Relaxed crystal structures

KHgBi (P3m1), relaxed in r2SCAN+rVV10:
{"group": "P3m1", "cell": {"a": 4.922, "c": 5.213}, "sites": [["K", "1a", 0, 0, 0], ["Hg", "1b", "1/3", "2/3", 0.4526], ["Bi", "1c", "2/3", "1/3", 0.5198]]}

KHgBi (R3m), relaxed in r2SCAN+rVV10:
{"group": "R3m", "cell": {"a": 4.924, "c": 16.123}, "sites": [["K", "3a", 0, 0, 0.5], ["Hg", "3a", 0, 0, 0.2937], ["Bi", "3a", 0, 0, -0.0048]]}
